Relaxed structures from a DFT study of anatase TiO2 with 2 Al for Ti and 1 O vacancy in 8 formula units; lowest arrangement found, (001) film at 0% biaxial strain

They can include metastable forms, forms that only their symmetry keeps from distorting, and reference structures, such as a clean host or a free molecule. Many lattices were held, and may come from another functional. Learned potentials proposed many of the starting structures, and made any amorphous part.

A crystal, started in the anatase structure (2 Al, 15 O and 6 Ti atoms), loosely relaxed in PBEsol while clamped as a (001) film:
23
Lattice="3.3939 3.5918 0.2961 3.4577 -3.6558 -0.5063 -0.8437 2.8187 -9.8141" pbc="T T T"
Ti 2.396 2.584 -9.909
O 2.13 0.627 -9.432
O 2.19 4.301 -9.033
O 3.112 2.352 -8.109
O -0.112 2.407 -8.043
Ti 3.008 0.417 -7.682
Ti 2.956 4.081 -7.261
O 4.773 0.837 -6.919
O 1.346 0.483 -6.843
O 3.163 -0.827 -5.963
O 2.943 2.813 -5.542
Ti 4.802 -0.36 -5.287
Al 4.764 2.813 -5.131
O 4.799 1.226 -4.27
O 1.424 0.169 -3.926
O 4.838 -0.998 -3.512
Al 4.849 0.521 -2.537
Ti 1.449 0.901 -2.374
O 3.097 -2.698 -2.225
O 3.275 0.98 -1.819
O 4.875 -0.596 -0.894
O 1.479 -0.378 -0.823
Ti 6.647 -0.253 -0.225

A crystal, started in the anatase structure (Al2Ti6O15), relaxed in PBEsol while clamped as a (001) film:
{"group": "P-1", "cell": {"a": 4.95, "b": 5.057, "c": 10.265, "alpha": 79.14, "beta": 83.51, "gamma": 86.46}, "sites": [["Al", "2i", 0.4122, 0.8876, 0.6328], ["O", "1g", 0, 0.5, 0.5], ["O", "2i", 0.0233, 0.1838, 0.0563], ["O", "2i", 0.0246, 0.5796, 0.1957], ["O", "2i", 0.0962, 0.0317, 0.6965], ["O", "2i", 0.3567, 0.8615, 0.4611], ["O", "2i", 0.445, 0.439, 0.3012], ["O", "2i", 0.4573, 0.3234, 0.9464], ["O", "2i", 0.4687, 0.0281, 0.2046], ["Ti", "2i", 0.1724, 0.6935, 0.3555], ["Ti", "2i", 0.1869, 0.124, 0.8757], ["Ti", "2i", 0.3153, 0.367, 0.1245]]}

A crystal, started in the anatase structure (Al2Ti6O15), relaxed in r2SCAN+rVV10 while clamped as a (001) film:
{"group": "P-1", "cell": {"a": 4.927, "b": 5.015, "c": 10.292, "alpha": 78.32, "beta": 83.49, "gamma": 86.43}, "sites": [["Al", "2i", 0.4128, 0.8846, 0.6322], ["O", "1g", 0, 0.5, 0.5], ["O", "2i", 0.016, 0.5801, 0.1981], ["O", "2i", 0.0175, 0.1901, 0.054], ["O", "2i", 0.0981, 0.0236, 0.6975], ["O", "2i", 0.357, 0.8615, 0.4621], ["O", "2i", 0.4456, 0.4431, 0.2995], ["O", "2i", 0.4604, 0.0269, 0.2075], ["O", "2i", 0.4662, 0.3141, 0.9498], ["Ti", "2i", 0.1723, 0.6989, 0.3548], ["Ti", "2i", 0.1937, 0.1203, 0.8759], ["Ti", "2i", 0.3092, 0.371, 0.1247]]}

A crystal, started in the anatase structure (Al2Ti6O15), relaxed in LDA while clamped as a (001) film:
{"group": "P-1", "cell": {"a": 4.889, "b": 4.971, "c": 10.212, "alpha": 78.02, "beta": 83.19, "gamma": 86.94}, "sites": [["Al", "2i", 0.4121, 0.8839, 0.633], ["O", "1g", 0, 0.5, 0.5], ["O", "2i", 0.0139, 0.5769, 0.1981], ["O", "2i", 0.0181, 0.19, 0.0534], ["O", "2i", 0.0982, 0.0253, 0.7], ["O", "2i", 0.3544, 0.8597, 0.4631], ["O", "2i", 0.4446, 0.4442, 0.297], ["O", "2i", 0.457, 0.0225, 0.2083], ["O", "2i", 0.4687, 0.3128, 0.9504], ["Ti", "2i", 0.1731, 0.7001, 0.3525], ["Ti", "2i", 0.1958, 0.1233, 0.8756], ["Ti", "2i", 0.3072, 0.3686, 0.125]]}
